Relaxed structures from a DFT study of Si(CH3)3(OC(CH3)(CHC(CH3)(O))) adsorbed on Cu(111)

They can include metastable forms and reference structures, such as a clean host or a free molecule. Learned potentials proposed many of the starting structures, and made any amorphous part.

A slab (C8Cu100H16O2Si), relaxed in rev-vdW-DF2 with the first 50 atoms held:
127
Lattice="12.7551 0 0 -6.3776 11.0463 0 0 0 25" pbc="T T F"
Cu 1.275 0.736 6
Cu 3.826 0.736 6
Cu 6.378 0.736 6
Cu 8.929 0.736 6
Cu 11.48 0.736 6
Cu 0 2.946 6
Cu 2.551 2.946 6
Cu 5.102 2.946 6
Cu 7.653 2.946 6
Cu 10.204 2.946 6
Cu -1.276 5.155 6
Cu 1.275 5.155 6
Cu 3.826 5.155 6
Cu 6.378 5.155 6
Cu 8.929 5.155 6
Cu -2.551 7.364 6
Cu 0 7.364 6
Cu 2.551 7.364 6
Cu 5.102 7.364 6
Cu 7.653 7.364 6
Cu -3.827 9.573 6
Cu -1.276 9.573 6
Cu 1.275 9.573 6
Cu 3.826 9.573 6
Cu 6.378 9.573 6
Cu 0 0 8.083
Cu 2.551 0 8.083
Cu 5.102 0 8.083
Cu 7.653 0 8.083
Cu 10.204 0 8.083
Cu -1.276 2.209 8.083
Cu 1.276 2.209 8.083
Cu 3.826 2.209 8.083
Cu 6.378 2.209 8.083
Cu 8.929 2.209 8.083
Cu -2.551 4.418 8.083
Cu 0 4.418 8.083
Cu 2.551 4.418 8.083
Cu 5.102 4.418 8.083
Cu 7.653 4.418 8.083
Cu -3.827 6.628 8.083
Cu -1.276 6.628 8.083
Cu 1.275 6.628 8.083
Cu 3.826 6.628 8.083
Cu 6.378 6.628 8.083
Cu -5.102 8.837 8.083
Cu -2.551 8.837 8.083
Cu 0 8.837 8.083
Cu 2.551 8.837 8.083
Cu 5.102 8.837 8.083
Cu 2.55 1.476 10.147
Cu 5.099 1.476 10.148
Cu 7.652 1.473 10.148
Cu 1.275 3.682 10.145
Cu 3.824 3.685 10.15
Cu 6.371 3.686 10.144
Cu 8.931 3.68 10.147
Cu -2.555 5.895 10.145
Cu 0.001 5.894 10.146
Cu 2.551 5.892 10.148
Cu 5.099 5.89 10.149
Cu 7.648 5.893 10.149
Cu 1.274 8.1 10.148
Cu 3.826 8.095 10.136
Cu 6.373 8.102 10.147
Cu -0.004 10.31 10.149
Cu 2.543 10.315 10.145
Cu -0.016 1.464 10.183
Cu 10.214 1.464 10.2
Cu -1.279 3.681 10.15
Cu -3.829 8.102 10.151
Cu -1.277 8.102 10.152
Cu -5.102 10.312 10.15
Cu -2.552 10.312 10.153
Cu 5.103 10.328 10.175
Cu 1.298 0.739 12.203
Cu 3.828 0.741 12.218
Cu 6.36 0.738 12.209
Cu 8.892 0.728 12.224
Cu 0.007 2.967 12.197
Cu 2.551 2.953 12.213
Cu 5.096 2.951 12.214
Cu 7.638 2.956 12.186
Cu 10.194 2.97 12.223
Cu -1.28 5.169 12.196
Cu 1.276 5.164 12.207
Cu 3.823 5.159 12.219
Cu 6.37 5.159 12.217
Cu 8.919 5.164 12.206
Cu -2.555 7.368 12.215
Cu -0.005 7.367 12.217
Cu 2.543 7.362 12.215
Cu 5.095 7.363 12.21
Cu 7.649 7.363 12.218
Cu -3.824 9.572 12.218
Cu -1.28 9.574 12.22
Cu 1.26 9.568 12.214
Cu 3.802 9.55 12.161
Cu 6.388 9.559 12.199
Cu 11.485 0.748 12.35
O 11.546 0.399 14.455
H -0.338 4.631 14.698
H 7.404 3.089 14.836
H -3.228 5.793 14.911
H 3.962 8.797 14.936
C 4.219 10.905 15.072
C 9.289 0.466 15.234
O 10.025 2.704 15.151
C 9.042 1.811 15.323
H 2.08 10.843 15.461
H 6.922 1.56 15.629
C 7.679 2.353 15.613
C 4.407 9.525 15.644
H 0.147 3.27 15.737
C -0.417 4.215 15.717
H 5.477 9.297 15.729
C 9.526 5.478 15.969
Si -2.192 3.943 16.198
H 8.48 5.335 16.276
H 0.068 4.928 16.402
H 7.666 2.884 16.579
H -2.811 6.309 16.559
H 3.898 9.399 16.609
C 10.437 3.26 17.938
H 11.004 2.321 18.03
H 9.4 3.065 18.248
H -1.89 3.979 18.654

A slab (C8Cu100H16O2Si), relaxed in rev-vdW-DF2 with the first 50 atoms held:
127
Lattice="12.7551 0 0 -6.3776 11.0463 0 0 0 25" pbc="T T F"
Cu 1.275 0.736 6
Cu 3.826 0.736 6
Cu 6.378 0.736 6
Cu 8.929 0.736 6
Cu 11.48 0.736 6
Cu 0 2.946 6
Cu 2.551 2.946 6
Cu 5.102 2.946 6
Cu 7.653 2.946 6
Cu 10.204 2.946 6
Cu -1.276 5.155 6
Cu 1.275 5.155 6
Cu 3.826 5.155 6
Cu 6.378 5.155 6
Cu 8.929 5.155 6
Cu -2.551 7.364 6
Cu 0 7.364 6
Cu 2.551 7.364 6
Cu 5.102 7.364 6
Cu 7.653 7.364 6
Cu -3.827 9.573 6
Cu -1.276 9.573 6
Cu 1.275 9.573 6
Cu 3.826 9.573 6
Cu 6.378 9.573 6
Cu 0 0 8.083
Cu 2.551 0 8.083
Cu 5.102 0 8.083
Cu 7.653 0 8.083
Cu 10.204 0 8.083
Cu -1.276 2.209 8.083
Cu 1.276 2.209 8.083
Cu 3.826 2.209 8.083
Cu 6.378 2.209 8.083
Cu 8.929 2.209 8.083
Cu -2.551 4.418 8.083
Cu 0 4.418 8.083
Cu 2.551 4.418 8.083
Cu 5.102 4.418 8.083
Cu 7.653 4.418 8.083
Cu -3.827 6.628 8.083
Cu -1.276 6.628 8.083
Cu 1.275 6.628 8.083
Cu 3.826 6.628 8.083
Cu 6.378 6.628 8.083
Cu -5.102 8.837 8.083
Cu -2.551 8.837 8.083
Cu 0 8.837 8.083
Cu 2.551 8.837 8.083
Cu 5.102 8.837 8.083
Cu 2.549 1.476 10.146
Cu 7.65 1.477 10.148
Cu 1.274 3.682 10.147
Cu 3.824 3.682 10.149
Cu 6.372 3.682 10.148
Cu 8.924 3.683 10.146
Cu 2.547 5.891 10.147
Cu 5.099 5.89 10.144
Cu 7.651 5.89 10.143
Cu -3.826 8.102 10.146
Cu 1.272 8.101 10.149
Cu 3.825 8.095 10.135
Cu 6.372 8.105 10.147
Cu -2.551 10.313 10.149
Cu 2.545 10.315 10.143
Cu -0.019 1.468 10.185
Cu 5.099 1.474 10.151
Cu 10.214 1.467 10.183
Cu -1.276 3.685 10.151
Cu -2.553 5.894 10.151
Cu -0.002 5.894 10.152
Cu -1.277 8.103 10.153
Cu -5.106 10.311 10.152
Cu -0.005 10.312 10.151
Cu 5.104 10.33 10.18
Cu 1.292 0.741 12.202
Cu 3.825 0.74 12.219
Cu 6.365 0.741 12.22
Cu 8.896 0.738 12.2
Cu 5.095 2.95 12.216
Cu 0.005 2.973 12.209
Cu 2.549 2.951 12.215
Cu 7.643 2.953 12.212
Cu 10.19 2.981 12.197
Cu -1.279 5.169 12.219
Cu 1.274 5.163 12.215
Cu 3.821 5.156 12.209
Cu 6.369 5.159 12.205
Cu 8.919 5.165 12.216
Cu -2.555 7.369 12.217
Cu -0.005 7.369 12.219
Cu 2.542 7.36 12.214
Cu 5.092 7.358 12.204
Cu 7.653 7.357 12.195
Cu 3.799 9.543 12.159
Cu -3.822 9.574 12.206
Cu -1.281 9.576 12.219
Cu 1.262 9.571 12.214
Cu 6.386 9.554 12.215
Cu 11.487 0.754 12.337
O 10.975 0.593 14.357
H 6.406 5.111 14.771
H -5.895 10.548 14.816
H 3.278 5.774 14.975
H 7.843 7.337 14.971
C 4.725 10.585 15.042
H 3.09 9.227 15.134
C 6.01 9.94 15.135
H -4.346 8.951 15.465
C 6.281 8.669 15.585
C 7.682 8.161 15.688
C 3.502 10.057 15.737
H 2.749 10.853 15.787
C 6.357 5.06 15.872
O 5.286 7.837 15.875
H 6.032 4.038 16.127
C 3.375 5.826 16.072
H 7.374 5.199 16.266
H 2.649 6.568 16.439
H 3.095 4.842 16.477
Si 5.116 6.275 16.553
H 7.876 7.765 16.698
H 3.726 9.653 16.732
C 5.309 6.493 18.402
H 6.32 6.834 18.671
H 4.586 7.223 18.793
H 5.134 5.536 18.919

A slab (C8Cu100H16O2Si), relaxed in rev-vdW-DF2 with the first 50 atoms held:
127
Lattice="12.7551 0 0 -6.3776 11.0463 0 0 0 25" pbc="T T F"
Cu 1.275 0.736 6
Cu 3.826 0.736 6
Cu 6.378 0.736 6
Cu 8.929 0.736 6
Cu 11.48 0.736 6
Cu 0 2.946 6
Cu 2.551 2.946 6
Cu 5.102 2.946 6
Cu 7.653 2.946 6
Cu 10.204 2.946 6
Cu -1.276 5.155 6
Cu 1.275 5.155 6
Cu 3.826 5.155 6
Cu 6.378 5.155 6
Cu 8.929 5.155 6
Cu -2.551 7.364 6
Cu 0 7.364 6
Cu 2.551 7.364 6
Cu 5.102 7.364 6
Cu 7.653 7.364 6
Cu -3.827 9.573 6
Cu -1.276 9.573 6
Cu 1.275 9.573 6
Cu 3.826 9.573 6
Cu 6.378 9.573 6
Cu 0 0 8.083
Cu 2.551 0 8.083
Cu 5.102 0 8.083
Cu 7.653 0 8.083
Cu 10.204 0 8.083
Cu -1.276 2.209 8.083
Cu 1.276 2.209 8.083
Cu 3.826 2.209 8.083
Cu 6.378 2.209 8.083
Cu 8.929 2.209 8.083
Cu -2.551 4.418 8.083
Cu 0 4.418 8.083
Cu 2.551 4.418 8.083
Cu 5.102 4.418 8.083
Cu 7.653 4.418 8.083
Cu -3.827 6.628 8.083
Cu -1.276 6.628 8.083
Cu 1.275 6.628 8.083
Cu 3.826 6.628 8.083
Cu 6.378 6.628 8.083
Cu -5.102 8.837 8.083
Cu -2.551 8.837 8.083
Cu 0 8.837 8.083
Cu 2.551 8.837 8.083
Cu 5.102 8.837 8.083
Cu -0.005 1.471 10.148
Cu 2.547 1.473 10.149
Cu 7.652 1.474 10.15
Cu 10.203 1.471 10.147
Cu 1.271 3.677 10.138
Cu 8.926 3.678 10.143
Cu 2.551 5.896 10.142
Cu 5.101 5.894 10.15
Cu 7.647 5.893 10.143
Cu -3.826 8.101 10.147
Cu 3.824 8.105 10.147
Cu 6.373 8.104 10.148
Cu -5.108 10.313 10.147
Cu -2.553 10.312 10.143
Cu -0.001 10.313 10.149
Cu 2.55 10.31 10.147
Cu 5.101 1.476 10.151
Cu -1.276 3.686 10.151
Cu 3.824 3.683 10.151
Cu 6.375 3.683 10.152
Cu -2.549 5.892 10.159
Cu -0.009 5.909 10.184
Cu -1.264 8.094 10.186
Cu 1.258 8.095 10.183
Cu 5.099 10.312 10.15
Cu 1.268 0.739 12.217
Cu 3.818 0.747 12.21
Cu 6.373 0.749 12.217
Cu 8.927 0.744 12.217
Cu 11.475 0.739 12.219
Cu -0.003 2.939 12.21
Cu 2.548 2.943 12.216
Cu 7.645 2.948 12.214
Cu 10.192 2.937 12.207
Cu 5.097 2.951 12.219
Cu -1.295 5.129 12.232
Cu 1.289 5.132 12.164
Cu 3.828 5.155 12.213
Cu 6.37 5.158 12.217
Cu 8.907 5.15 12.187
Cu -2.577 7.371 12.217
Cu 2.568 7.366 12.2
Cu 5.101 7.368 12.218
Cu 7.64 7.367 12.205
Cu -3.838 9.582 12.195
Cu -1.286 9.6 12.199
Cu 1.279 9.604 12.204
Cu 3.825 9.58 12.214
Cu 6.371 9.578 12.215
Cu -0.009 7.381 12.344
O 0.293 7.224 14.453
H -3.01 10.128 14.709
H 8.587 5.077 14.858
H 7.346 8.137 14.91
C 0.266 6.114 15.034
H 1.731 4.551 15.217
C -0.933 5.308 15.177
O -2.458 7.104 15.177
C -2.208 5.797 15.306
H -0.793 4.244 15.375
H 2.381 6.213 15.41
H 9.669 3.847 15.577
C 9.384 4.906 15.604
C 1.533 5.554 15.631
C -2.677 9.856 15.725
H -1.577 9.89 15.735
C 7.613 8.007 15.972
Si -3.298 8.174 16.211
H 7.223 7.033 16.302
H -3.057 10.627 16.414
H 7.088 8.793 16.54
H 8.957 5.138 16.594
H 1.421 5.436 16.721
C -2.772 7.74 17.957
H -1.676 7.79 18.056
H -3.097 6.736 18.265
H -3.204 8.459 18.67

A slab (C8Cu100H16O2Si), relaxed in rev-vdW-DF2 with the first 50 atoms held:
127
Lattice="12.7551 0 0 -6.3776 11.0463 0 0 0 25" pbc="T T F"
Cu 1.275 0.736 6
Cu 3.826 0.736 6
Cu 6.378 0.736 6
Cu 8.929 0.736 6
Cu 11.48 0.736 6
Cu 0 2.946 6
Cu 2.551 2.946 6
Cu 5.102 2.946 6
Cu 7.653 2.946 6
Cu 10.204 2.946 6
Cu -1.276 5.155 6
Cu 1.275 5.155 6
Cu 3.826 5.155 6
Cu 6.378 5.155 6
Cu 8.929 5.155 6
Cu -2.551 7.364 6
Cu 0 7.364 6
Cu 2.551 7.364 6
Cu 5.102 7.364 6
Cu 7.653 7.364 6
Cu -3.827 9.573 6
Cu -1.276 9.573 6
Cu 1.275 9.573 6
Cu 3.826 9.573 6
Cu 6.378 9.573 6
Cu 0 0 8.083
Cu 2.551 0 8.083
Cu 5.102 0 8.083
Cu 7.653 0 8.083
Cu 10.204 0 8.083
Cu -1.276 2.209 8.083
Cu 1.276 2.209 8.083
Cu 3.826 2.209 8.083
Cu 6.378 2.209 8.083
Cu 8.929 2.209 8.083
Cu -2.551 4.418 8.083
Cu 0 4.418 8.083
Cu 2.551 4.418 8.083
Cu 5.102 4.418 8.083
Cu 7.653 4.418 8.083
Cu -3.827 6.628 8.083
Cu -1.276 6.628 8.083
Cu 1.275 6.628 8.083
Cu 3.826 6.628 8.083
Cu 6.378 6.628 8.083
Cu -5.102 8.837 8.083
Cu -2.551 8.837 8.083
Cu 0 8.837 8.083
Cu 2.551 8.837 8.083
Cu 5.102 8.837 8.083
Cu 2.543 1.48 10.136
Cu 10.201 1.476 10.149
Cu 3.823 3.683 10.149
Cu 8.931 3.682 10.143
Cu -2.551 5.889 10.143
Cu -0.001 5.89 10.146
Cu 7.652 5.891 10.147
Cu -3.83 8.101 10.143
Cu -1.273 8.104 10.146
Cu 1.274 8.102 10.144
Cu 6.374 8.102 10.149
Cu -5.106 10.313 10.148
Cu -2.55 10.305 10.146
Cu 2.551 10.312 10.149
Cu -0.004 1.476 10.152
Cu 5.116 1.47 10.176
Cu 7.638 1.466 10.185
Cu -1.276 3.683 10.15
Cu 1.27 3.686 10.15
Cu 6.377 3.683 10.151
Cu 2.549 5.892 10.152
Cu 5.099 5.893 10.151
Cu 3.824 8.102 10.152
Cu -0.005 10.329 10.189
Cu 5.099 10.313 10.152
Cu 1.263 0.74 12.217
Cu 3.785 0.736 12.16
Cu 8.948 0.736 12.21
Cu 11.481 0.74 12.218
Cu -0.004 2.951 12.22
Cu 2.54 2.951 12.211
Cu 5.089 2.975 12.201
Cu 7.668 2.978 12.198
Cu 10.206 2.952 12.216
Cu -1.279 5.158 12.214
Cu 1.27 5.157 12.219
Cu 3.818 5.164 12.22
Cu 6.375 5.168 12.214
Cu 8.93 5.164 12.212
Cu -2.562 7.356 12.193
Cu 0 7.359 12.199
Cu 2.549 7.363 12.22
Cu 5.098 7.368 12.217
Cu 7.648 7.369 12.206
Cu -3.842 9.57 12.21
Cu -1.298 9.553 12.219
Cu 1.29 9.559 12.199
Cu 3.829 9.573 12.22
Cu 6.372 9.576 12.214
Cu 6.391 0.74 12.336
O 5.987 1.062 14.359
H 7.965 6.935 14.805
H -0.035 9.62 14.799
C 5.186 0.366 15.042
H -2.142 7.012 14.954
H 6.762 9.897 15.001
C -1.012 9.984 15.123
H 3.142 0.95 15.17
H -0.486 7.442 15.446
C -1.91 9.048 15.58
C -1.546 7.602 15.674
C 4.072 1.082 15.752
H 4.306 2.153 15.794
C 7.908 6.957 15.907
O -3.153 9.406 15.887
C 6.866 9.853 16.098
H 6.884 6.651 16.179
H 8.6 6.199 16.3
H 5.897 9.532 16.51
H -5.684 10.873 16.457
Si -4.535 8.671 16.576
H -1.763 7.213 16.682
H 3.885 0.674 16.754
C -4.234 8.643 18.424
H -3.383 7.998 18.69
H -4.032 9.653 18.809
H 7.635 8.254 18.949
